Relaxed structures: Fd-3m SrPd2(100) on Pm-3m SrMg(100)

5 cells of SrPd2(100) on 9 of SrMg(100), with [031] along [010]; the film is strained by +1.2% and +1.2% in the plane and −1.4% along its normal. The learned potential PET-MAD placed the film on the substrate, for up to three pairs of terminations. DFT then relaxed up to 6 Å on each side of the interface, with the rest of the substrate held and the rest of the film rigid, and the same atoms of each slab alone.

The interface (27 Mg, 60 Pd and 57 Sr atoms), relaxed in r2SCAN+rVV10:
144
Lattice="12.5372 0 0 0 12.5372 0 0 0 35.84" pbc="T T F"
Sr 4.177 0.006 6.953
Sr 8.356 0.006 6.953
Sr 12.535 0.006 6.953
Sr 4.177 4.185 6.953
Sr 8.356 4.185 6.953
Sr 12.535 4.185 6.953
Sr 4.177 8.364 6.953
Sr 8.356 8.364 6.953
Sr 12.535 8.364 6.953
Mg 2.089 2.093 9.022
Mg 6.268 2.093 9.022
Mg 10.447 2.093 9.022
Mg 2.089 6.272 9.022
Mg 6.268 6.272 9.022
Mg 10.447 6.272 9.022
Mg 2.089 10.451 9.022
Mg 6.268 10.451 9.022
Mg 10.447 10.451 9.022
Sr 4.176 0 11.082
Sr 8.355 0 11.082
Sr 12.534 0 11.082
Sr 4.176 4.179 11.082
Sr 8.355 4.179 11.082
Sr 12.534 4.179 11.082
Sr 4.176 8.358 11.082
Sr 8.355 8.358 11.082
Sr 12.534 8.358 11.082
Mg 10.449 10.421 12.84
Mg 2.161 2.067 13.079
Mg 6.152 6.268 13.12
Mg 10.144 1.965 13.242
Mg 10.641 6.344 13.247
Mg 2.299 10.688 13.196
Mg 1.874 6.173 13.268
Mg 6.137 10.437 13.272
Mg 6.486 2.008 13.355
Sr 12.34 3.774 15.076
Sr 0.009 9.03 15.113
Sr 3.917 8.195 15.232
Sr 8.267 4.436 15.275
Sr 8.338 8.162 15.289
Sr 8.76 11.902 15.281
Sr 0.069 0.184 15.438
Sr 4.232 0.302 15.441
Sr 4.118 4.186 15.55
Mg 1.359 6.466 16.43
Mg 6.099 10.252 16.445
Mg 10.868 6.298 16.457
Mg 6.98 1.566 16.742
Mg 9.84 2.135 17.097
Mg 2.436 10.735 17.295
Mg 6.055 6.706 17.738
Mg 10.712 9.137 17.888
Mg 1.209 3.997 18.049
Pd 1.164 8.722 18.049
Pd 10.687 4.279 18.13
Pd 8.973 6.692 18.137
Pd 0.058 11.414 18.134
Pd 12.019 1.687 18.195
Pd 3.101 6.662 18.217
Pd 7.806 9.184 18.163
Pd 6.579 11.881 18.22
Pd 5.128 1.669 18.341
Pd 4.07 4.122 18.396
Sr 2.329 1.23 19.062
Sr 7.294 3.988 19.117
Sr 9.566 11.911 19.087
Sr 4.671 9.239 19.254
Sr 12.205 6.587 19.424
Pd 9.785 2.299 20.052
Pd 7.186 7.272 20.147
Pd 2.137 10.888 20.06
Pd 7.196 1.07 20.186
Pd 12.32 3.507 20.223
Pd 4.805 6.023 20.185
Pd 9.65 8.519 20.203
Pd 12.122 9.693 20.164
Pd 4.697 12.218 20.195
Pd 2.252 4.812 20.289
Sr 12.219 0.336 21.1
Sr 9.658 5.362 21.145
Sr 2.215 7.889 21.144
Sr 7.24 10.417 21.134
Sr 4.675 2.873 21.182
Pd 2.778 0.312 22.079
Pd 9.111 0.393 22.069
Pd 1.595 2.84 22.108
Pd 7.871 2.901 22.083
Pd 6.612 5.381 22.1
Pd 5.343 7.9 22.106
Pd 11.561 7.885 22.139
Pd 4.044 10.365 22.095
Pd 10.32 10.422 22.081
Pd 0.32 5.371 22.161
Sr 5.956 0.36 23.052
Sr 10.977 2.856 23.057
Sr 3.469 5.394 23.107
Sr 8.451 7.892 23.09
Sr 0.926 10.389 23.066
Pd 0.939 0.989 24.03
Pd 3.449 2.244 24.031
Pd 5.954 3.496 24.03
Pd 8.464 4.751 24.031
Pd 10.969 6.004 24.03
Pd 0.942 7.259 24.031
Pd 3.447 8.511 24.03
Pd 5.957 9.766 24.031
Pd 8.462 11.019 24.03
Pd 10.972 12.274 24.031
Sr 8.463 1.618 24.958
Sr 0.941 4.125 24.958
Sr 5.955 6.633 24.958
Sr 10.97 9.14 24.958
Sr 3.448 11.648 24.958
Pd 5.323 1.629 25.99
Pd 11.604 1.606 25.991
Pd 4.081 4.114 25.991
Pd 10.338 4.136 25.99
Pd 2.816 6.644 25.99
Pd 9.096 6.621 25.991
Pd 1.574 9.129 25.991
Pd 7.831 9.151 25.99
Pd 6.589 11.636 25.991
Pd 0.308 11.658 25.99
Sr 2.188 1.615 26.815
Sr 7.203 4.122 26.815
Sr 12.217 6.63 26.815
Sr 4.695 9.137 26.815
Sr 9.71 11.645 26.815
Pd 7.249 1.008 27.846
Pd 9.672 2.222 27.841
Pd 12.264 3.516 27.846
Pd 2.15 4.729 27.841
Pd 4.742 6.023 27.846
Pd 7.165 7.237 27.841
Pd 9.757 8.531 27.846
Pd 12.18 9.744 27.841
Pd 2.234 11.038 27.846
Pd 4.657 12.252 27.841
Sr 12.217 0.362 28.911
Sr 4.694 2.87 28.911
Sr 9.709 5.377 28.911
Sr 2.187 7.885 28.911
Sr 7.202 10.392 28.911

The strained slab of Fd-3m SrPd2(100) alone (60 Pd and 30 Sr atoms), relaxed in r2SCAN+rVV10:
90
Lattice="12.5372 0 0 0 12.5372 0 0 0 24" pbc="T T F"
Pd 5.319 1.624 6.766
Pd 11.598 1.605 6.765
Pd 4.076 4.112 6.765
Pd 10.334 4.131 6.766
Pd 2.811 6.638 6.767
Pd 9.091 6.62 6.765
Pd 1.569 9.127 6.765
Pd 7.827 9.146 6.766
Pd 6.583 11.634 6.765
Pd 0.304 11.654 6.766
Sr 2.188 1.617 7.124
Sr 7.205 4.122 7.124
Sr 12.218 6.631 7.122
Sr 4.699 9.131 7.123
Sr 9.708 11.65 7.124
Pd 7.232 1.001 8.567
Pd 9.685 2.227 8.568
Pd 12.247 3.509 8.568
Pd 2.164 4.734 8.568
Pd 4.725 6.015 8.567
Pd 7.178 7.242 8.568
Pd 9.74 8.523 8.568
Pd 12.193 9.749 8.568
Pd 2.217 11.031 8.568
Pd 4.67 12.257 8.568
Sr 12.219 0.358 9.427
Sr 4.697 2.865 9.426
Sr 9.712 5.375 9.427
Sr 2.188 7.882 9.427
Sr 7.203 10.389 9.427
Pd 9.098 0.334 10.422
Pd 2.805 0.384 10.424
Pd 1.576 2.841 10.423
Pd 7.82 2.892 10.424
Pd 6.592 5.348 10.422
Pd 0.298 5.4 10.423
Pd 5.313 7.907 10.423
Pd 11.606 7.857 10.423
Pd 4.084 10.363 10.422
Pd 10.328 10.415 10.423
Sr 5.952 0.358 11.352
Sr 10.967 2.866 11.352
Sr 3.445 5.375 11.353
Sr 8.459 7.881 11.352
Sr 0.937 10.389 11.352
Pd 0.936 0.985 12.35
Pd 3.446 2.24 12.351
Pd 5.951 3.492 12.35
Pd 8.461 4.747 12.351
Pd 10.966 6 12.35
Pd 0.938 7.255 12.351
Pd 3.443 8.507 12.35
Pd 5.953 9.762 12.351
Pd 8.458 11.015 12.35
Pd 10.968 12.27 12.351
Sr 8.46 1.614 13.278
Sr 0.937 4.122 13.278
Sr 5.952 6.629 13.278
Sr 10.967 9.136 13.278
Sr 3.445 11.644 13.278
Pd 5.32 1.625 14.31
Pd 11.6 1.602 14.311
Pd 4.078 4.11 14.311
Pd 10.335 4.132 14.31
Pd 2.812 6.639 14.31
Pd 9.093 6.617 14.311
Pd 1.57 9.125 14.311
Pd 7.827 9.147 14.31
Pd 6.585 11.632 14.311
Pd 0.305 11.654 14.31
Sr 2.184 1.611 15.134
Sr 7.199 4.118 15.134
Sr 12.214 6.626 15.134
Sr 4.692 9.133 15.134
Sr 9.707 11.641 15.134
Pd 7.246 1.004 16.166
Pd 9.669 2.218 16.16
Pd 12.261 3.512 16.166
Pd 2.146 4.725 16.16
Pd 4.738 6.019 16.166
Pd 7.161 7.233 16.16
Pd 9.753 8.527 16.166
Pd 12.176 9.74 16.16
Pd 2.231 11.034 16.166
Pd 4.654 12.248 16.16
Sr 12.213 0.358 17.231
Sr 4.691 2.866 17.231
Sr 9.706 5.373 17.231
Sr 2.183 7.881 17.231
Sr 7.198 10.388 17.231

The interface (27 Mg, 60 Pd and 57 Sr atoms), relaxed in r2SCAN+rVV10:
144
Lattice="12.5372 0 0 0 12.5372 0 0 0 35.84" pbc="T T F"
Sr 4.177 0.006 6.621
Sr 8.356 0.006 6.621
Sr 12.535 0.006 6.621
Sr 4.177 4.185 6.621
Sr 8.356 4.185 6.621
Sr 12.535 4.185 6.621
Sr 4.177 8.364 6.621
Sr 8.356 8.364 6.621
Sr 12.535 8.364 6.621
Mg 2.089 2.093 8.689
Mg 6.268 2.093 8.689
Mg 10.447 2.093 8.689
Mg 2.089 6.272 8.689
Mg 6.268 6.272 8.689
Mg 10.447 6.272 8.689
Mg 2.089 10.451 8.689
Mg 6.268 10.451 8.689
Mg 10.447 10.451 8.689
Sr 4.176 0 10.749
Sr 8.355 0 10.749
Sr 12.534 0 10.749
Sr 4.176 4.179 10.749
Sr 8.355 4.179 10.749
Sr 12.534 4.179 10.749
Sr 4.176 8.358 10.749
Sr 8.355 8.358 10.749
Sr 12.534 8.358 10.749
Mg 2.024 2.161 12.721
Mg 6.278 2.191 12.741
Mg 2.122 6.247 12.735
Mg 10.477 6.258 12.787
Mg 2.241 10.36 12.789
Mg 10.409 10.43 12.763
Mg 6.237 6.344 12.861
Mg 6.161 10.243 12.945
Mg 10.425 2.135 12.97
Sr 4.015 0.227 14.745
Sr 8.218 0.019 14.859
Sr 0.111 4.222 14.908
Sr 0.149 8.45 14.852
Sr 12.535 12.334 14.932
Sr 8.229 4.332 14.994
Sr 4.189 4.136 15.073
Sr 8.639 8.329 15.113
Sr 4 7.844 15.268
Mg 5.894 10.369 16.017
Mg 10.458 2.244 16.412
Pd 5.88 0.195 17.101
Pd 1.088 10.993 17.442
Mg 1.686 1.609 17.469
Mg 11.628 6.399 17.578
Mg 6.617 7.075 17.772
Mg 11.344 9.592 17.811
Pd 12.08 3.537 17.901
Mg 1.871 4.774 17.873
Pd 4.255 5.869 17.915
Mg 3.642 11.538 17.883
Mg 7.994 1.483 17.963
Pd 9.245 7.922 18.041
Sr 4.732 2.833 18.748
Sr 2.136 8.107 18.755
Sr 11.614 0.262 18.928
Sr 9.138 4.913 18.864
Sr 7.242 10.399 18.921
Pd 2.462 0.331 19.812
Pd 1.378 2.829 19.837
Pd 6.263 5.309 19.903
Pd 0.102 5.375 19.862
Pd 11.379 7.776 19.854
Pd 5.088 7.853 19.871
Pd 10.078 10.243 20.02
Pd 8.817 0.299 20.125
Pd 7.548 2.749 20.131
Pd 3.844 10.348 20.104
Sr 5.663 0.264 20.898
Sr 3.228 5.35 20.908
Sr 8.232 7.728 20.934
Sr 0.696 10.383 20.863
Sr 10.773 2.827 20.985
Pd 0.672 0.942 21.808
Pd 3.212 2.162 21.787
Pd 10.73 5.909 21.813
Pd 0.716 7.212 21.803
Pd 5.648 3.447 21.872
Pd 8.195 4.705 21.882
Pd 3.203 8.418 21.865
Pd 5.754 9.656 21.86
Pd 8.211 10.909 21.907
Pd 10.749 12.168 21.892
Sr 0.746 4.072 22.84
Sr 10.761 9.043 22.848
Sr 8.209 1.538 22.904
Sr 5.713 6.569 22.851
Sr 3.188 11.591 22.865
Pd 5.082 1.539 23.785
Pd 11.35 1.539 23.785
Pd 3.828 4.046 23.785
Pd 10.097 4.046 23.785
Pd 2.574 6.554 23.785
Pd 8.843 6.554 23.785
Pd 1.321 9.061 23.785
Pd 7.589 9.061 23.785
Pd 0.067 11.569 23.785
Pd 6.335 11.569 23.785
Sr 1.923 1.526 24.752
Sr 6.938 4.034 24.752
Sr 11.953 6.541 24.752
Sr 4.431 9.049 24.752
Sr 9.445 11.556 24.752
Pd 6.964 0.913 25.702
Pd 9.503 2.184 25.727
Pd 11.979 3.421 25.702
Pd 1.981 4.691 25.727
Pd 4.456 5.928 25.702
Pd 6.996 7.199 25.727
Pd 9.471 8.435 25.702
Pd 12.011 9.706 25.727
Pd 1.949 10.943 25.702
Pd 4.488 12.213 25.727
Sr 11.927 0.264 26.658
Sr 4.405 2.771 26.658
Sr 9.42 5.279 26.658
Sr 1.897 7.786 26.658
Sr 6.912 10.294 26.658
Pd 2.601 0.308 27.553
Pd 8.876 0.295 27.552
Pd 1.353 2.802 27.552
Pd 7.616 2.816 27.553
Pd 0.093 5.323 27.553
Pd 6.368 5.31 27.552
Pd 5.108 7.831 27.553
Pd 11.383 7.817 27.552
Pd 3.861 10.325 27.552
Pd 10.123 10.338 27.553
Sr 5.742 0.303 28.856
Sr 10.756 2.811 28.856
Sr 3.234 5.318 28.856
Sr 8.249 7.826 28.856
Sr 0.727 10.333 28.856
Pd 0.634 0.883 29.242
Pd 5.649 3.39 29.242
Pd 10.664 5.898 29.242
Pd 3.142 8.405 29.242
Pd 8.157 10.913 29.242

The strained slab of Fd-3m SrPd2(100) alone (60 Pd and 30 Sr atoms), relaxed in r2SCAN+rVV10:
90
Lattice="12.5372 0 0 0 12.5372 0 0 0 24" pbc="T T F"
Pd 11.95 3.407 6.549
Pd 1.992 10.951 6.5
Pd 4.493 12.205 6.516
Pd 4.411 5.878 6.552
Pd 9.411 8.409 6.563
Sr 12.104 0.322 6.966
Sr 4.357 2.768 6.964
Sr 9.546 5.347 6.995
Sr 2.033 7.84 6.961
Sr 6.909 10.251 6.972
Pd 10.109 10.337 8.248
Pd 2.583 0.319 8.28
Pd 8.854 0.308 8.258
Pd 1.335 2.81 8.277
Pd 7.619 2.765 8.261
Pd 0.098 5.326 8.253
Pd 6.36 5.271 8.251
Pd 5.105 7.784 8.274
Pd 11.383 7.825 8.258
Pd 3.871 10.28 8.276
Sr 5.764 0.305 9.146
Sr 0.669 10.291 9.138
Sr 10.686 2.761 9.151
Sr 3.161 5.279 9.164
Sr 8.177 7.776 9.171
Pd 0.68 0.895 10.107
Pd 3.236 2.181 10.114
Pd 5.708 3.4 10.099
Pd 8.246 4.675 10.102
Pd 10.723 5.919 10.101
Pd 0.729 7.197 10.103
Pd 3.192 8.42 10.109
Pd 5.752 9.689 10.11
Pd 8.21 10.936 10.095
Pd 10.752 12.198 10.103
Sr 8.229 1.534 11.094
Sr 0.686 4.038 11.078
Sr 5.705 6.54 11.081
Sr 10.726 9.052 11.073
Sr 3.218 11.565 11.065
Pd 5.092 1.535 12.037
Pd 11.361 1.535 12.037
Pd 3.838 4.042 12.037
Pd 10.107 4.042 12.037
Pd 2.585 6.549 12.037
Pd 8.853 6.549 12.037
Pd 1.331 9.057 12.037
Pd 7.6 9.057 12.037
Pd 0.077 11.564 12.037
Pd 6.346 11.564 12.037
Sr 1.933 1.522 13.004
Sr 6.948 4.029 13.004
Sr 11.963 6.537 13.004
Sr 4.441 9.044 13.004
Sr 9.456 11.552 13.004
Pd 6.974 0.909 13.955
Pd 9.513 2.179 13.979
Pd 11.989 3.416 13.955
Pd 1.991 4.687 13.979
Pd 4.466 5.924 13.955
Pd 7.006 7.194 13.979
Pd 9.481 8.431 13.955
Pd 12.021 9.702 13.979
Pd 1.959 10.939 13.955
Pd 4.498 12.209 13.979
Sr 11.937 0.26 14.91
Sr 4.415 2.767 14.91
Sr 9.43 5.274 14.91
Sr 1.908 7.782 14.91
Sr 6.922 10.289 14.91
Pd 2.611 0.304 15.805
Pd 8.886 0.29 15.805
Pd 1.363 2.798 15.805
Pd 7.626 2.812 15.805
Pd 0.104 5.319 15.805
Pd 6.378 5.305 15.805
Pd 5.119 7.826 15.805
Pd 11.393 7.813 15.805
Pd 3.871 10.32 15.805
Pd 10.134 10.334 15.805
Sr 5.752 0.299 17.108
Sr 10.767 2.806 17.108
Sr 3.244 5.314 17.108
Sr 8.259 7.821 17.108
Sr 0.737 10.329 17.108
Pd 0.645 0.878 17.494
Pd 5.66 3.386 17.494
Pd 10.674 5.893 17.494
Pd 3.152 8.401 17.494
Pd 8.167 10.908 17.494

The interface (27 Mg, 60 Pd and 57 Sr atoms), relaxed in r2SCAN+rVV10:
144
Lattice="12.5372 0 0 0 12.5372 0 0 0 38.4" pbc="T T F"
Mg 2.089 2.089 7.627
Mg 6.268 2.089 7.627
Mg 10.447 2.089 7.627
Mg 2.089 6.268 7.627
Mg 6.268 6.268 7.627
Mg 10.447 6.268 7.627
Mg 2.089 10.447 7.627
Mg 6.268 10.447 7.627
Mg 10.447 10.447 7.627
Sr 0 0 9.671
Sr 4.179 0 9.671
Sr 8.358 0 9.671
Sr 0 4.179 9.671
Sr 4.179 4.179 9.671
Sr 8.358 4.179 9.671
Sr 0 8.358 9.671
Sr 4.179 8.358 9.671
Sr 8.358 8.358 9.671
Mg 2.093 2.092 11.761
Mg 6.272 2.092 11.761
Mg 10.451 2.092 11.761
Mg 2.093 6.271 11.761
Mg 6.272 6.271 11.761
Mg 10.451 6.271 11.761
Mg 2.093 10.451 11.761
Mg 6.272 10.451 11.761
Mg 10.451 10.451 11.761
Sr 8.161 0.091 13.647
Sr 12.492 4.032 13.635
Sr 8.503 8.32 13.603
Sr 4.226 4.286 13.695
Sr 8.301 4.17 13.798
Sr 0.103 0.07 13.923
Sr 4.135 8.291 14.092
Sr 12.522 8.477 14.05
Sr 4.218 12.43 14.153
Mg 10.143 10.856 15.472
Mg 2.389 2.38 15.734
Mg 10.555 5.875 15.729
Mg 1.663 5.967 15.666
Mg 6.644 10.052 15.667
Mg 10.102 1.94 15.823
Mg 6.077 2.518 16.017
Mg 6.982 6.557 16.037
Sr 7.728 0.031 17.73
Sr 12.448 3.573 17.691
Sr 4.331 5.218 17.669
Sr 9.535 8.399 17.719
Mg 2.574 10.434 17.798
Sr 12.079 12.267 18.164
Sr 8.422 4.189 18.716
Sr 3.597 1.51 18.954
Sr 0.896 7.033 19.047
Sr 5.716 9.014 19.002
Pd 6.582 1.688 20.096
Pd 10.322 6.712 20.135
Pd 2.802 9.217 20.133
Pd 1.685 11.741 20.08
Pd 0.409 1.756 20.163
Pd 5.324 4.168 20.187
Pd 4.008 6.659 20.242
Pd 11.576 4.215 20.258
Pd 8.951 9.185 20.317
Pd 7.672 11.647 20.337
Sr 9.769 1.542 20.941
Sr 12.032 9.501 21.017
Sr 2.175 4.203 21.109
Sr 7.209 6.621 21.121
Sr 4.691 11.652 21.199
Pd 2.237 1.055 22.036
Pd 4.688 2.282 22.036
Pd 7.247 3.534 22.003
Pd 9.658 4.808 22.025
Pd 12.197 6.155 22.028
Pd 2.094 7.37 22.037
Pd 12.225 12.371 22.012
Pd 4.655 8.562 22.078
Pd 7.104 9.763 22.133
Pd 9.657 11.116 22.108
Sr 12.18 2.932 23.037
Sr 2.122 10.447 23.034
Sr 7.203 0.483 23.057
Sr 4.668 5.433 23.06
Sr 9.708 7.937 23.057
Pd 4.054 0.43 23.996
Pd 10.332 0.454 23.974
Pd 2.794 2.944 23.974
Pd 9.078 2.926 23.957
Pd 7.804 5.426 23.982
Pd 1.518 5.455 23.97
Pd 6.532 7.913 24.005
Pd 0.261 7.987 23.968
Pd 5.272 10.448 24.019
Pd 11.57 10.483 23.985
Sr 0.914 0.436 24.941
Sr 10.939 5.437 24.943
Sr 5.927 2.943 24.95
Sr 3.397 7.952 24.95
Sr 8.423 10.461 24.951
Pd 8.426 1.057 25.915
Pd 10.936 2.312 25.916
Pd 0.903 3.565 25.915
Pd 3.413 4.82 25.916
Pd 5.918 6.072 25.915
Pd 8.428 7.327 25.916
Pd 10.933 8.579 25.915
Pd 0.906 9.835 25.916
Pd 3.411 11.087 25.915
Pd 5.921 12.342 25.916
Sr 3.412 1.686 26.843
Sr 8.427 4.194 26.843
Sr 0.905 6.701 26.843
Sr 5.92 9.209 26.843
Sr 10.935 11.716 26.843
Pd 0.273 1.697 27.875
Pd 6.553 1.675 27.876
Pd 5.287 4.204 27.875
Pd 11.568 4.182 27.876
Pd 4.045 6.689 27.876
Pd 10.302 6.712 27.875
Pd 2.78 9.219 27.875
Pd 9.06 9.197 27.876
Pd 1.538 11.704 27.876
Pd 7.795 11.727 27.875
Sr 9.674 1.683 28.7
Sr 2.152 4.191 28.7
Sr 7.167 6.698 28.7
Sr 12.182 9.205 28.7
Sr 4.659 11.713 28.7
Pd 2.198 1.077 29.731
Pd 4.622 2.29 29.726
Pd 7.213 3.584 29.731
Pd 9.636 4.797 29.726
Pd 12.228 6.092 29.731
Pd 2.114 7.305 29.726
Pd 4.706 8.599 29.731
Pd 7.129 9.812 29.726
Pd 9.721 11.107 29.731
Pd 12.144 12.32 29.726
Sr 7.166 0.43 30.796
Sr 12.181 2.938 30.796
Sr 4.659 5.445 30.796
Sr 9.674 7.953 30.796
Sr 2.151 10.46 30.796
